Relaxed structures from a DFT study of the ligand transfer F* + GeCl4 → Cl* + GeFCl3, which hands Cl to a top Zr atom (originally bonded to 5 F and 3 O) on fluorinated monoclinic ZrO2(-111), with 18.0 F per nm²

They can include metastable forms and reference structures, such as a clean host or a free molecule. Learned potentials proposed many of the starting structures, and made any amorphous part.

A slab (Cl4F48GeO48Zr36), relaxed in r2SCAN+rVV10 with the first 48 atoms held:
137
Lattice="11.9703 0 0 -4.9808 11.1149 0 0 0 27.5" pbc="T T F"
F 9.416 1.998 6.005
F 3.769 5.708 6.004
F -1.879 9.416 6
F 6.556 1.361 6.582
F 0.907 5.067 6.582
F 7.224 8.771 6.582
F 2.499 2.951 6.812
F 8.819 6.657 6.812
F 3.168 10.36 6.813
F -0.054 2.424 6.918
F 6.268 6.127 6.92
F 0.618 9.832 6.919
F 1.662 0.015 7.116
F 7.983 3.722 7.116
F 2.332 7.427 7.116
F 10.669 0.321 7.457
F 5.018 4.027 7.456
F -0.633 7.733 7.457
Zr 9.733 2.516 7.792
Zr 4.082 6.221 7.793
Zr -1.568 9.925 7.79
O 4.276 0.652 7.855
O -1.375 4.358 7.854
O 4.945 8.062 7.856
Zr 6.382 0.217 8.083
Zr 0.73 3.923 8.081
Zr 7.05 7.628 8.082
Zr 3.832 2.529 8.253
Zr -1.818 6.235 8.253
Zr 4.502 9.94 8.254
F 8.421 0.907 8.529
F 2.77 4.612 8.528
F -2.88 8.319 8.529
Zr 0.496 0.382 8.725
Zr 6.815 4.087 8.724
Zr 1.165 7.793 8.724
F 1.828 2.098 8.913
F 8.149 5.802 8.914
F 2.499 9.507 8.915
O 5.924 2.207 8.965
O 0.273 5.912 8.964
O 6.593 9.617 8.966
O -0.662 2.122 9.224
O 5.658 5.827 9.225
O 0.008 9.533 9.225
O 8.57 3.279 9.473
O 2.92 6.984 9.473
O -2.73 10.69 9.473
O 3.851 2.963 10.199
O -1.798 6.671 10.198
O 4.522 10.373 10.201
O 6.659 0.243 10.518
O 1.005 3.946 10.512
O 7.324 7.653 10.512
O 0.223 0.289 10.84
O 6.544 3.991 10.84
O 0.893 7.698 10.839
Zr 5.556 2.021 11.127
Zr -0.093 5.725 11.126
Zr 6.228 9.429 11.128
O 4.252 0.462 11.31
Zr -0.284 2.362 11.338
O -1.401 4.167 11.307
Zr 6.034 6.067 11.335
O 4.921 7.871 11.314
Zr 0.387 9.772 11.338
Zr 8.608 3.542 11.542
Zr 2.955 7.244 11.544
Zr -2.694 10.952 11.545
O 9.721 1.736 11.566
O 4.068 5.44 11.56
O -1.579 9.147 11.565
Zr -2.88 7.589 11.748
Zr 8.422 0.174 11.753
Zr 2.769 3.883 11.751
O 1.779 1.908 12.035
O 8.096 5.615 12.029
O 2.449 9.312 12.034
O 7.322 1.958 12.378
O 1.668 5.662 12.368
O -3.979 9.369 12.368
O 4.478 2.939 12.682
O -1.175 6.636 12.682
O 5.147 10.339 12.691
O -0.247 2.636 13.404
O 6.057 6.312 13.404
O 0.419 10.032 13.403
O 2.666 0.087 13.659
O 8.982 3.799 13.657
O 3.332 7.486 13.66
O 2.401 3.695 13.904
O -3.252 7.396 13.896
O 3.068 11.091 13.898
F 0.178 0.108 13.953
F 6.502 3.801 13.976
F 0.846 7.505 13.969
Zr 1.51 1.821 14.146
Zr 7.827 5.529 14.14
Zr 2.179 9.223 14.148
F 5.545 1.28 14.348
F 6.225 8.67 14.344
F -0.102 4.985 14.36
Zr 4.494 3.365 14.63
Zr -1.16 7.065 14.628
Zr 5.172 10.768 14.633
Zr 7.6 1.969 14.768
Zr 1.944 5.679 14.8
Zr -3.702 9.382 14.796
O 9.702 1.54 14.951
O 4.048 5.244 15.027
O -1.595 8.948 15.001
Zr -1.417 3.384 15.101
Zr 4.905 7.087 15.103
Zr -0.742 10.793 15.102
F 3.296 1.879 15.433
F -2.359 5.577 15.433
F 3.976 9.277 15.427
F 0.327 2.155 15.758
F 6.664 5.883 15.758
F 0.996 9.57 15.752
F 8.413 3.418 15.98
F 2.739 7.167 15.977
F 6.57 10.313 16.031
F -2.883 10.859 15.977
F 5.833 2.939 16.067
F 0.183 6.647 16.068
F 7.408 0.795 16.253
F 1.769 4.521 16.292
F 8.125 8.208 16.283
F 4.581 0.203 16.885
F -1.074 3.907 16.882
F 5.233 7.607 16.889
Cl 9.978 0.735 18.168
Cl 2.453 9.552 18.588
Cl 6.848 1.82 19.219
Ge 8.245 0.246 19.316
Cl 3.884 11.093 21.319

A slab (Cl4F48GeO48Zr36), relaxed in r2SCAN+rVV10 with the first 48 atoms held:
137
Lattice="11.9703 0 0 -4.9808 11.1149 0 0 0 27.5" pbc="T T F"
F 9.416 1.998 6.005
F 3.769 5.708 6.004
F -1.879 9.416 6
F 6.556 1.361 6.582
F 0.907 5.067 6.582
F 7.224 8.771 6.582
F 2.499 2.951 6.812
F 8.819 6.657 6.812
F 3.168 10.36 6.813
F -0.054 2.424 6.918
F 6.268 6.127 6.92
F 0.618 9.832 6.919
F 1.662 0.015 7.116
F 7.983 3.722 7.116
F 2.332 7.427 7.116
F 10.669 0.321 7.457
F 5.018 4.027 7.456
F -0.633 7.733 7.457
Zr 9.733 2.516 7.792
Zr 4.082 6.221 7.793
Zr -1.568 9.925 7.79
O 4.276 0.652 7.855
O -1.375 4.358 7.854
O 4.945 8.062 7.856
Zr 6.382 0.217 8.083
Zr 0.73 3.923 8.081
Zr 7.05 7.628 8.082
Zr 3.832 2.529 8.253
Zr -1.818 6.235 8.253
Zr 4.502 9.94 8.254
F 8.421 0.907 8.529
F 2.77 4.612 8.528
F -2.88 8.319 8.529
Zr 0.496 0.382 8.725
Zr 6.815 4.087 8.724
Zr 1.165 7.793 8.724
F 1.828 2.098 8.913
F 8.149 5.802 8.914
F 2.499 9.507 8.915
O 5.924 2.207 8.965
O 0.273 5.912 8.964
O 6.593 9.617 8.966
O -0.662 2.122 9.224
O 5.658 5.827 9.225
O 0.008 9.533 9.225
O 8.57 3.279 9.473
O 2.92 6.984 9.473
O -2.73 10.69 9.473
O 3.851 2.963 10.199
O -1.798 6.671 10.198
O 4.522 10.374 10.202
O 6.659 0.243 10.518
O 1.004 3.946 10.512
O 7.324 7.652 10.513
O 0.223 0.289 10.84
O 6.544 3.992 10.84
O 0.893 7.698 10.839
Zr 5.556 2.021 11.127
Zr -0.093 5.725 11.125
Zr 6.228 9.429 11.128
O 4.252 0.463 11.31
Zr -0.284 2.363 11.338
O -1.4 4.167 11.307
Zr 6.034 6.067 11.336
O 4.921 7.871 11.315
Zr 0.387 9.772 11.338
Zr 8.608 3.542 11.543
Zr 2.955 7.244 11.544
Zr -2.694 10.952 11.545
O 9.721 1.736 11.566
O 4.069 5.441 11.561
O -1.578 9.147 11.565
Zr -2.88 7.589 11.748
Zr 8.422 0.175 11.754
Zr 2.769 3.883 11.75
O 1.779 1.909 12.035
O 8.096 5.615 12.03
O 2.45 9.312 12.035
O 7.322 1.958 12.377
O 1.668 5.662 12.368
O -3.979 9.369 12.367
O 4.478 2.94 12.682
O -1.175 6.637 12.682
O 5.146 10.339 12.691
O -0.247 2.636 13.405
O 6.057 6.313 13.405
O 0.419 10.033 13.402
O 2.666 0.088 13.658
O 8.982 3.797 13.658
O 3.332 7.484 13.661
O 2.402 3.696 13.904
O -3.251 7.397 13.897
O 3.068 11.092 13.898
F 0.178 0.109 13.952
F 6.502 3.802 13.973
F 0.846 7.506 13.967
Zr 1.511 1.821 14.147
Zr 7.827 5.528 14.141
Zr 2.18 9.224 14.147
F 5.545 1.281 14.347
F 6.226 8.67 14.344
F -0.1 4.986 14.359
Zr 4.495 3.365 14.63
Zr -1.16 7.067 14.627
Zr 5.172 10.77 14.633
Zr 7.6 1.971 14.768
Zr 1.945 5.68 14.798
Zr -3.702 9.382 14.797
O 9.703 1.541 14.954
O 4.05 5.244 15.027
O -1.594 8.95 14.999
Zr -1.415 3.384 15.099
Zr 4.907 7.087 15.104
Zr -0.742 10.795 15.101
F 3.297 1.879 15.434
F -2.357 5.577 15.431
F 3.976 9.278 15.425
F 0.996 9.571 15.75
F 0.329 2.154 15.758
F 6.664 5.883 15.758
F 8.414 3.421 15.979
F 2.742 7.166 15.978
F 6.572 10.313 16.03
F -2.883 10.862 15.976
F 5.835 2.94 16.066
F 0.185 6.65 16.067
F 7.404 0.798 16.254
F 1.77 4.521 16.29
F 8.128 8.21 16.285
F 4.579 0.202 16.885
F -1.069 3.911 16.878
F 5.238 7.615 16.887
Cl 9.965 0.683 18.167
Cl 2.47 9.462 18.556
Ge 8.248 0.147 19.319
Cl 6.83 1.704 19.271
Cl 3.911 10.947 21.307
